Relaxed surfaces of CrAsO4 (I41md)

Miller indices refer to the conventional cell with roughly a = 6.3 Å, c = 5.8 Å. A slab's termination, or an adsorbate's site, needn't be the most stable one. Unless it was free, the lattice is the bulk crystal's, which may come from another functional.

A (110) slab (8 As, 8 Cr and 32 O atoms), relaxed in r2SCAN:
48
Lattice="5.3092 0 0 1.1067 9.7555 0 0 0 22.6276" pbc="T T F"
O 4.08 0.73 7.042
O 1.978 5.608 7.042
O 0.411 3.422 7.126
O 3.619 8.3 7.126
Cr 4.309 2.394 7.992
As 0.772 4.848 8.014
Cr 2.207 7.272 7.992
As 3.98 9.726 8.014
O 2.604 1.637 8.674
O 5.812 6.514 8.674
O 4.301 4.197 8.853
O 2.2 9.075 8.853
O 5.306 1.602 9.385
O 1.718 4.192 9.4
O 3.205 6.48 9.385
O 4.926 9.07 9.4
Cr 1.587 2.365 10.18
As 3.294 4.856 10.198
Cr 4.794 7.243 10.18
As 1.193 9.734 10.198
O 1.495 0.658 11.038
O 3.17 3.212 11.044
O 4.703 5.535 11.038
O 1.069 8.089 11.044
O 4.223 0.773 11.583
O 0.442 3.096 11.589
O 2.121 5.651 11.583
O 3.65 7.973 11.589
As 4.346 2.418 12.43
Cr 5.844 4.807 12.447
As 2.245 7.296 12.43
Cr 3.743 9.684 12.447
O 2.77 1.754 13.228
O 4.255 4.042 13.241
O 5.978 6.632 13.228
O 2.154 8.92 13.241
O 5.352 1.759 13.775
O 3.251 6.637 13.775
O 4.761 8.954 13.95
O 1.553 4.076 13.95
As 1.821 2.41 14.613
Cr 3.257 4.833 14.636
As 5.029 7.288 14.613
Cr 1.156 9.711 14.636
O 1.462 0.983 15.501
O 4.67 5.861 15.501
O 3.027 3.17 15.585
O 0.925 8.048 15.585

A (110) slab with OH added as an adsorbate (8 As, 8 Cr, 1 H and 33 O atoms, net moment 1 μB), relaxed in r2SCAN with the first 28 atoms held:
50
Lattice="5.3092 0 0 1.1067 9.7555 0 0 0 22.6276" pbc="T T F"
O 4.08 0.73 5.792
O 1.978 5.608 5.792
O 0.411 3.422 5.876
O 3.619 8.3 5.876
Cr 4.309 2.394 6.742
Cr 2.207 7.272 6.742
As 0.772 4.848 6.764
As 3.98 9.726 6.764
O 2.604 1.637 7.424
O 5.812 6.514 7.424
O 4.301 4.197 7.603
O 2.2 9.075 7.603
O 5.306 1.602 8.135
O 3.205 6.48 8.135
O 1.718 4.192 8.15
O 4.926 9.07 8.15
Cr 1.587 2.365 8.93
As 3.294 4.856 8.948
Cr 4.794 7.243 8.93
As 1.193 9.734 8.948
O 1.495 0.658 9.788
O 3.17 3.212 9.794
O 4.703 5.535 9.788
O 1.069 8.089 9.794
O 4.223 0.773 10.333
O 0.442 3.096 10.339
O 2.121 5.651 10.333
O 3.65 7.973 10.339
As 4.333 2.425 11.135
Cr 5.852 4.833 11.195
As 2.245 7.3 11.249
Cr 3.721 9.695 11.156
O 2.767 1.79 11.901
O 4.28 4.001 11.993
O 5.929 6.66 11.992
O 2.179 8.908 12.026
O 5.423 1.737 12.582
O 3.141 6.501 12.587
O 1.581 4.073 12.65
O 4.763 9.269 12.781
As 1.803 2.402 13.269
Cr 3.304 4.783 13.385
H 4.069 9.56 13.425
As 5.099 7.138 13.581
Cr 5.302 0.088 13.729
O 1.672 0.816 14.093
O 2.965 3.113 14.321
O 4.804 5.53 14.254
O 1.157 8.019 14.289
O 4.505 0.657 14.92

A (110) slab with OH added as an adsorbate (8 As, 8 Cr, 1 H and 33 O atoms, net moment 3 μB), relaxed in r2SCAN with the first 28 atoms held:
50
Lattice="5.3092 0 0 1.1067 9.7555 0 0 0 22.6276" pbc="T T F"
O 4.08 0.73 5.792
O 1.978 5.608 5.792
O 0.411 3.422 5.876
O 3.619 8.3 5.876
Cr 4.309 2.394 6.742
Cr 2.207 7.272 6.742
As 0.772 4.848 6.764
As 3.98 9.726 6.764
O 2.604 1.637 7.424
O 5.812 6.514 7.424
O 4.301 4.197 7.603
O 2.2 9.075 7.603
O 5.306 1.602 8.135
O 3.205 6.48 8.135
O 1.718 4.192 8.15
O 4.926 9.07 8.15
Cr 1.587 2.365 8.93
As 3.294 4.856 8.948
Cr 4.794 7.243 8.93
As 1.193 9.734 8.948
O 1.495 0.658 9.788
O 3.17 3.212 9.794
O 4.703 5.535 9.788
O 1.069 8.089 9.794
O 4.223 0.773 10.333
O 0.442 3.096 10.339
O 2.121 5.651 10.333
O 3.65 7.973 10.339
As 2.222 7.297 11.119
As 4.33 2.456 11.215
Cr 5.837 4.792 11.213
Cr 3.747 9.7 11.198
O 5.971 6.644 11.946
O 2.765 1.754 12.002
O 4.289 4.022 12.039
O 2.161 8.889 11.988
O 5.309 1.684 12.535
O 3.249 6.605 12.494
O 1.654 4.209 12.681
O 4.759 8.912 12.731
As 4.89 7.213 13.224
As 1.798 2.394 13.428
Cr 1.199 9.733 13.355
Cr 2.966 4.958 13.694
O 1.522 0.834 14.233
O 4.69 5.827 14.198
O 6.158 7.989 14.35
O 3.078 3.273 14.355
O 2.168 5.711 14.802
H 1.41 7.294 14.761

A (110) slab with OH added as an adsorbate (8 As, 8 Cr, 1 H and 33 O atoms, net moment 1 μB), relaxed in r2SCAN with the first 28 atoms held:
50
Lattice="5.3092 0 0 1.1067 9.7555 0 0 0 22.6276" pbc="T T F"
O 4.08 0.73 5.792
O 1.978 5.608 5.792
O 0.411 3.422 5.876
O 3.619 8.3 5.876
Cr 4.309 2.394 6.742
Cr 2.207 7.272 6.742
As 0.772 4.848 6.764
As 3.98 9.726 6.764
O 2.604 1.637 7.424
O 5.812 6.514 7.424
O 4.301 4.197 7.603
O 2.2 9.075 7.603
O 5.306 1.602 8.135
O 3.205 6.48 8.135
O 1.718 4.192 8.15
O 4.926 9.07 8.15
Cr 1.587 2.365 8.93
As 3.294 4.856 8.948
Cr 4.794 7.243 8.93
As 1.193 9.734 8.948
O 1.495 0.658 9.788
O 3.17 3.212 9.794
O 4.703 5.535 9.788
O 1.069 8.089 9.794
O 4.223 0.773 10.333
O 0.442 3.096 10.339
O 2.121 5.651 10.333
O 3.65 7.973 10.339
As 4.32 2.4 11.139
Cr 5.854 4.816 11.201
As 2.237 7.293 11.204
Cr 3.735 9.705 11.194
O 2.717 1.875 11.882
O 6.014 6.607 12.012
O 2.174 8.884 12.047
O 4.258 4.022 12.063
O 3.297 6.647 12.532
O 4.888 8.985 12.539
O 5.21 1.769 12.586
O 1.314 3.941 12.939
As 4.737 7.389 13.239
Cr 0.103 0.095 13.417
As 2.045 2.398 13.501
Cr 4.899 3.801 13.825
O 1.778 0.767 13.921
O 3.434 2.852 14.375
O 4.695 5.155 14.545
O 5.906 9.581 14.832
O 0.737 2.857 14.985
H 0.367 2.043 15.366

A (110) slab (8 As, 8 Cr and 32 O atoms), relaxed in r2SCAN with the first 28 atoms held:
48
Lattice="5.3092 0 0 1.1067 9.7555 0 0 0 22.6276" pbc="T T F"
O 4.08 0.73 5.792
O 1.978 5.608 5.792
O 0.411 3.422 5.876
O 3.619 8.3 5.876
Cr 4.309 2.394 6.742
Cr 2.207 7.272 6.742
As 0.772 4.848 6.764
As 3.98 9.726 6.764
O 2.604 1.637 7.424
O 5.812 6.514 7.424
O 4.301 4.197 7.603
O 2.2 9.075 7.603
O 5.306 1.602 8.135
O 3.205 6.48 8.135
O 1.718 4.192 8.15
O 4.926 9.07 8.15
Cr 1.587 2.365 8.93
As 3.294 4.856 8.948
Cr 4.794 7.243 8.93
As 1.193 9.734 8.948
O 1.495 0.658 9.788
O 3.17 3.212 9.794
O 4.703 5.535 9.788
O 1.069 8.089 9.794
O 4.223 0.773 10.333
O 0.442 3.096 10.339
O 2.121 5.651 10.333
O 3.65 7.973 10.339
As 4.326 2.415 11.123
Cr 5.836 4.837 11.198
As 2.231 7.296 11.226
Cr 3.746 9.685 11.182
O 2.657 1.83 11.877
O 4.226 4.035 12.021
O 6.004 6.628 12.021
O 2.175 8.939 12.043
O 5.081 1.786 12.597
O 3.276 6.673 12.553
O 4.822 9.015 12.623
O 1.344 3.876 13.027
As 4.713 7.388 13.323
Cr 0.12 0.089 13.421
As 2.173 2.422 13.441
Cr 4.878 3.806 13.812
O 1.507 1.118 14.234
O 3.427 2.851 14.453
O 6.138 8.995 14.717
O 4.931 5.04 14.778

A (110) slab (8 As, 8 Cr and 32 O atoms), relaxed in HSE06+D4 with the first 28 atoms held:
48
Lattice="5.3092 0 0 1.1067 9.7555 0 0 0 22.6276" pbc="T T F"
O 4.08 0.73 5.792
O 1.978 5.608 5.792
O 0.411 3.422 5.876
O 3.619 8.3 5.876
Cr 4.309 2.394 6.742
Cr 2.207 7.272 6.742
As 0.772 4.848 6.764
As 3.98 9.726 6.764
O 2.604 1.637 7.424
O 5.812 6.514 7.424
O 4.301 4.197 7.603
O 2.2 9.075 7.603
O 5.306 1.602 8.135
O 3.205 6.48 8.135
O 1.718 4.192 8.15
O 4.926 9.07 8.15
Cr 1.587 2.365 8.93
As 3.294 4.856 8.948
Cr 4.794 7.243 8.93
As 1.193 9.734 8.948
O 1.495 0.658 9.788
O 3.17 3.212 9.794
O 4.703 5.535 9.788
O 1.069 8.089 9.794
O 4.223 0.773 10.333
O 0.442 3.096 10.339
O 2.121 5.651 10.333
O 3.65 7.973 10.339
As 4.347 2.421 11.161
Cr 5.841 4.804 11.177
As 2.245 7.299 11.161
Cr 3.739 9.682 11.177
O 2.779 1.756 11.948
O 5.987 6.634 11.948
O 4.252 4.033 11.961
O 2.151 8.91 11.961
O 5.354 1.765 12.485
O 3.253 6.643 12.485
O 1.546 4.056 12.668
O 4.754 8.934 12.668
As 1.831 2.414 13.311
Cr 3.25 4.842 13.34
As 5.039 7.291 13.311
Cr 1.149 9.719 13.34
O 1.457 1.003 14.191
O 4.665 5.881 14.191
O 3.023 3.174 14.28
O 0.922 8.052 14.28

A (110) slab with OH added as an adsorbate (8 As, 8 Cr, 1 H and 33 O atoms, net moment 1 μB), relaxed in HSE06+D4 with the first 28 atoms held:
50
Lattice="5.3092 0 0 1.1067 9.7555 0 0 0 22.6276" pbc="T T F"
O 4.08 0.73 5.792
O 1.978 5.608 5.792
O 0.411 3.422 5.876
O 3.619 8.3 5.876
Cr 4.309 2.394 6.742
Cr 2.207 7.272 6.742
As 0.772 4.848 6.764
As 3.98 9.726 6.764
O 2.604 1.637 7.424
O 5.812 6.514 7.424
O 4.301 4.197 7.603
O 2.2 9.075 7.603
O 5.306 1.602 8.135
O 3.205 6.48 8.135
O 1.718 4.192 8.15
O 4.926 9.07 8.15
Cr 1.587 2.365 8.93
As 3.294 4.856 8.948
Cr 4.794 7.243 8.93
As 1.193 9.734 8.948
O 1.495 0.658 9.788
O 3.17 3.212 9.794
O 4.703 5.535 9.788
O 1.069 8.089 9.794
O 4.223 0.773 10.333
O 0.442 3.096 10.339
O 2.121 5.651 10.333
O 3.65 7.973 10.339
As 4.318 2.403 11.119
Cr 0.548 4.816 11.177
As 2.237 7.293 11.185
Cr 3.736 9.703 11.178
O 2.724 1.885 11.849
O 4.264 4.016 12.036
O 6.02 6.61 11.98
O 2.174 8.873 12.016
O 3.296 6.653 12.497
O 4.886 8.973 12.507
O 5.188 1.779 12.55
O 1.311 3.909 12.896
As 4.738 7.383 13.194
Cr 0.106 0.089 13.358
As 2.05 2.395 13.452
Cr 4.902 3.768 13.775
O 1.786 0.783 13.855
O 3.426 2.862 14.323
O 4.729 5.102 14.492
O 5.951 9.511 14.764
O 0.752 2.829 14.918
H 0.408 2.016 15.316
